Relaxed surfaces of Sr3NiPd8 (R3m)

Miller indices refer to the conventional cell with roughly a = 5.5 Å, c = 26.2 Å. A slab's termination, or an adsorbate's site, needn't be the most stable one. Unless it was free, the lattice is the bulk crystal's, which may come from another functional.

A (0001) slab (4 Ni, 32 Pd and 12 Sr atoms, net moment 6.7 μB), relaxed in r2SCAN with the first 30 atoms held:
48
Lattice="5.4873 0 0 0 9.5042 0 0 0 32.9713" pbc="T T F"
Pd 0 0 12.095
Sr 2.744 1.584 12.076
Ni 0 3.168 12.056
Pd 2.744 4.752 12.095
Sr 0 6.336 12.076
Ni 2.744 7.92 12.056
Pd 0 1.597 14.208
Pd 1.361 3.954 14.208
Pd 4.127 3.954 14.208
Pd 2.744 6.349 14.208
Pd 1.383 8.706 14.208
Pd 4.104 8.706 14.208
Sr 2.744 1.584 15.754
Sr 0 6.336 15.754
Pd 0 3.168 16.486
Pd 2.744 7.92 16.486
Sr 0 0 17.186
Sr 2.744 4.752 17.186
Pd 2.744 0.021 18.746
Pd 1.39 2.366 18.746
Pd 4.097 2.366 18.746
Pd 0 4.773 18.746
Pd 1.354 7.118 18.746
Pd 4.134 7.118 18.746
Ni 2.744 1.584 20.841
Ni 0 6.336 20.841
Sr 0 0 20.862
Pd 0 3.168 20.881
Sr 2.744 4.752 20.862
Pd 2.744 7.92 20.881
Pd 0 9.492 7.825
Sr 2.744 1.526 8.308
Sr 0 6.382 8.376
Pd 0 1.623 9.977
Pd 1.358 3.96 9.973
Pd 4.13 3.96 9.973
Pd 2.744 6.342 9.983
Pd 1.398 8.687 9.99
Pd 4.089 8.687 9.99
Pd 2.744 0 22.985
Pd 1.379 2.38 22.97
Pd 4.108 2.38 22.97
Pd 0 4.788 22.964
Pd 1.35 7.113 22.98
Pd 4.137 7.113 22.98
Sr 0 0.045 24.642
Sr 2.744 4.722 24.571
Pd 2.744 1.603 25.159

A (0001) slab (2 Ni, 16 Pd and 6 Sr atoms, net moment 3.4 μB), relaxed in r2SCAN with the first 12 atoms held:
24
Lattice="5.4873 0 0 -2.7436 4.7521 0 0 0 32.2713" pbc="T T F"
Pd 2.744 0.013 13.508
Pd 1.383 2.37 13.508
Pd 4.104 2.37 13.508
Sr 0 0 15.054
Pd 2.744 1.584 15.786
Sr 0 3.168 16.486
Pd 1.354 0.781 18.046
Pd 4.134 0.781 18.046
Pd 2.744 3.189 18.046
Ni 0 0 20.141
Pd 2.744 1.584 20.181
Sr 0 3.168 20.162
Sr 0 0 7.759
Pd 2.744 0.017 9.276
Pd 1.387 2.367 9.276
Pd 4.101 2.367 9.276
Sr 0 0 11.409
Ni 2.744 1.584 11.358
Pd 0 3.168 11.393
Pd 1.364 0.787 22.265
Pd 4.124 0.787 22.265
Pd 2.744 3.178 22.265
Sr 0 3.168 23.998
Pd 0 0 24.441

A (10-11) slab (3 Ni, 24 Pd and 9 Sr atoms, net moment 5.2 μB), relaxed in r2SCAN with the first 14 atoms held:
36
Lattice="5.4873 0 0 -2.7436 8.9273 0 0 0 29.0392" pbc="T T F"
Pd 0 2.934 11.986
Sr 2.744 0.838 12.377
Pd 2.744 7.679 12.731
Sr 0 6.147 13.029
Pd 0 1.137 13.932
Pd 1.383 3.359 14.343
Pd 4.104 3.359 14.343
Pd 2.744 5.739 14.712
Pd -1.354 8.107 15.101
Pd 1.354 8.107 15.101
Ni 2.744 1.38 15.498
Sr 0 5.3 16.401
Pd 2.744 3.777 16.663
Sr 0 1.681 17.053
Sr 0 0.121 7.982
Pd 0 6.787 8.098
Sr 2.744 5.008 8.255
Pd 2.744 0.297 9.203
Pd 1.368 2.482 9.702
Pd 4.119 2.482 9.702
Pd 0 4.85 9.976
Pd -1.399 7.237 10.398
Pd 1.399 7.237 10.398
Ni 0 0.534 10.882
Sr 2.744 4.467 11.724
Pd 0 8.6 17.422
Sr 2.744 7.048 17.717
Pd 2.744 2.065 18.806
Pd 1.372 4.312 18.966
Pd 4.116 4.312 18.966
Pd 0 6.648 19.478
Pd 1.331 0.041 19.764
Pd 4.156 0.041 19.764
Ni 0 2.27 19.983
Pd 0 4.51 21.233
Sr 2.744 6.149 21.158

A (10-14) slab (3 Ni, 24 Pd and 9 Sr atoms, net moment 4.8 μB), relaxed in r2SCAN with the first 12 atoms held:
36
Lattice="5.4873 0 0 0 10.8321 0 0 0 26.5157" pbc="T T F"
Sr 2.744 10.339 11.554
Ni 2.744 4.325 11.986
Pd 2.744 6.99 12.001
Pd 1.39 2.169 12.577
Pd 4.097 2.169 12.577
Pd 0 10.698 13.249
Sr 0 5.268 13.258
Pd 1.361 8.391 13.944
Pd 4.127 8.391 13.944
Pd 2.744 3.54 14.479
Pd 2.744 6.21 14.532
Sr 2.744 0.199 14.961
Sr 0 7.401 7.768
Pd 0 4.026 8.177
Ni 0 1.5 8.379
Pd 1.372 10.183 8.778
Pd 4.116 10.183 8.778
Sr 2.744 2.638 9.281
Pd 2.744 7.905 9.381
Pd 1.387 5.608 10.037
Pd 4.1 5.608 10.037
Pd 0 0.723 10.698
Pd 0 3.416 10.683
Sr 0 8.25 11.114
Sr 0 2.291 15.396
Ni 0 7.093 15.735
Pd 0 9.712 15.899
Pd 1.36 4.96 16.454
Pd 4.127 4.96 16.454
Pd 2.744 2.73 17.116
Sr 2.744 7.992 17.26
Pd 1.376 0.506 17.683
Pd 4.112 0.506 17.683
Pd 0 6.564 18.127
Pd 0 9.17 18.462
Sr 0 3.22 18.74

A (01-12) slab (3 Ni, 24 Pd and 9 Sr atoms, net moment 5.3 μB), relaxed in r2SCAN with the first 12 atoms held:
36
Lattice="5.4873 0 0 0 9.3394 0 0 0 27.3741" pbc="T T F"
Pd 1.361 1.192 12.17
Pd 4.127 1.192 12.17
Ni 0 8.24 12.179
Sr 2.744 4.264 12.429
Pd 0 5.739 12.939
Pd 0 3.068 13.682
Sr 2.744 7.722 13.676
Pd 0 0.393 14.387
Sr 2.744 1.843 14.924
Pd 1.39 4.923 15.204
Pd 4.097 4.923 15.204
Pd 0 7.203 15.173
Sr 0 5.727 7.705
Pd 1.357 2.701 7.823
Pd 4.13 2.701 7.823
Ni 2.744 0.526 8.072
Pd 2.744 7.388 8.433
Pd 2.744 4.719 9.119
Sr 0 0.032 9.266
Pd 2.744 2.125 10.052
Sr 0 3.509 10.473
Pd 2.744 8.85 10.631
Pd 1.342 6.538 10.67
Pd 4.145 6.538 10.67
Ni 2.744 6.612 16.71
Pd 1.361 8.917 16.676
Pd 4.126 8.917 16.676
Sr 0 2.601 16.878
Pd 2.744 4.088 17.342
Pd 2.744 1.396 18.169
Sr 0 6.033 18.167
Pd 2.744 8.097 18.827
Pd 1.35 3.266 19.529
Pd 4.138 3.266 19.529
Pd 2.744 5.612 19.511
Sr 0 0.361 19.655
